Relaxed structures from a DFT study of hexafluorobutadiene adsorbed on bare α-Al2O3(0001)

They can include metastable forms and reference structures, such as a clean host or a free molecule. Learned potentials proposed many of the starting structures, and made any amorphous part.

A slab (Al56C4F6O84), relaxed in r2SCAN+rVV10 with the first 35 atoms held:
150
Lattice="12.5758 0 0 -6.2879 10.891 0 0 0 28" pbc="T T F"
Al 0.001 0 5
Al 8.085 1.556 5
Al 3.594 3.112 5
Al -0.897 4.668 5
Al 7.187 6.224 5
Al 2.696 7.78 5
Al -1.796 9.335 5
O 11.002 0.59 5.137
O 1.299 1.069 5.137
O 3.871 1.453 5.137
O 6.511 2.146 5.137
O 9.383 2.625 5.137
O -0.621 3.009 5.137
O 2.019 3.702 5.137
O 4.892 4.181 5.137
O 7.464 4.565 5.137
O -2.472 5.258 5.137
O 0.401 5.737 5.137
O 2.972 6.121 5.137
O 5.612 6.814 5.137
O -4.091 7.293 5.137
O -1.519 7.677 5.137
O 1.121 8.369 5.137
O 3.994 8.848 5.137
O 6.565 9.233 5.137
O -3.37 9.925 5.137
O -0.498 10.404 5.137
O 2.074 10.789 5.137
Al 5.391 1.038 6.002
Al 0.899 2.594 6.002
Al 8.984 4.149 6.002
Al 4.492 5.705 6.002
Al 0.001 7.261 6.002
Al -4.49 8.817 6.002
Al 3.594 10.373 6.002
Al 2.695 0.517 6.285
Al 10.778 2.075 6.286
Al 6.292 3.623 6.286
Al 1.79 5.183 6.285
Al -2.689 6.742 6.282
Al 5.397 8.304 6.279
Al 0.893 9.86 6.284
O 4.282 0.069 7.277
O 6.785 0.568 7.276
O 9.589 0.935 7.278
O -0.213 1.622 7.271
O 2.296 2.117 7.277
O 5.093 2.512 7.299
O 7.868 3.173 7.278
O 10.386 3.667 7.284
O 0.611 4.046 7.281
O 3.376 4.735 7.301
O 5.892 5.243 7.288
O 8.713 5.591 7.263
O -1.1 6.281 7.283
O 1.429 6.773 7.308
O 4.186 7.152 7.291
O 6.955 7.816 7.286
O -3.088 8.334 7.278
O -0.28 8.706 7.284
O 2.477 9.411 7.279
O 4.983 9.889 7.275
O -4.776 10.267 7.259
Al 0.004 0.007 8.153
Al 8.078 1.554 8.179
Al 3.563 3.095 8.204
Al -0.899 4.659 8.186
Al 7.243 6.197 8.166
Al 2.687 7.832 8.159
Al -1.791 9.34 8.183
Al 4.49 5.703 8.493
Al 5.383 1.041 8.599
Al 0.887 2.588 8.598
Al 8.992 4.133 8.598
Al -0.011 7.242 8.601
Al -4.469 8.814 8.602
Al 3.596 10.393 8.611
O 11.187 0.496 9.443
O 7.47 4.774 9.449
O 8.263 7.166 9.443
O 6.573 9.465 9.383
O -3.177 9.821 9.444
O 8.356 0.101 9.466
O 1.113 0.971 9.469
O 3.871 1.675 9.486
O 6.683 2.037 9.479
O 9.195 2.514 9.479
O -0.623 3.211 9.484
O 2.181 3.579 9.482
O 4.698 4.165 9.539
O -2.3 5.145 9.479
O 0.224 5.626 9.493
O -1.518 7.873 9.479
O 1.314 8.235 9.462
O 3.804 8.704 9.483
O -0.68 10.307 9.476
O 5.641 6.678 9.579
O 3.109 6.285 9.679
Al 5.479 8.39 10.347
Al 2.666 0.47 10.496
Al 10.769 2.051 10.483
Al 6.317 3.615 10.509
Al -2.729 6.755 10.495
Al 0.882 9.864 10.478
Al 1.761 5.136 10.561
Al -6.279 10.888 10.737
Al 8.093 1.536 10.765
Al 3.558 3.064 10.816
Al -0.926 4.657 10.765
Al 7.186 6.233 10.793
Al 2.625 7.806 10.766
Al -1.847 9.315 10.77
Al 4.474 5.619 11.083
O 6.76 7.795 11.519
O 5.105 9.773 11.484
O 6.961 0.439 11.631
O 9.602 1.108 11.632
O -0.418 1.495 11.634
O 2.434 1.963 11.649
O 5.112 2.665 11.615
O 7.698 3.062 11.635
O -2.039 3.543 11.63
O 3.181 4.61 11.623
O 6.047 5.105 11.562
O 8.695 5.796 11.633
O -1.325 6.18 11.636
O 1.525 6.677 11.618
O -2.992 8.229 11.598
O -0.295 8.912 11.613
O 2.297 9.316 11.607
O -4.789 10.406 11.578
O -2.208 10.849 11.627
O 0.581 4.219 11.66
Al 5.383 1.014 11.806
Al 0.87 2.563 11.847
Al 8.974 4.145 11.84
Al -0.046 7.258 11.832
O 4.161 7.281 11.899
Al 3.588 10.367 11.998
Al -4.535 8.792 12.189
C 4.289 7.4 13.295
F 4.995 6.363 13.744
F 3.045 7.31 13.83
C 4.891 8.674 13.83
F 3.904 9.721 13.783
C 7.465 8.51 14.148
C 6.089 9.104 14.24
F 7.418 7.155 14.384
F 6.151 10.401 14.555
F -4.357 9.054 15.164
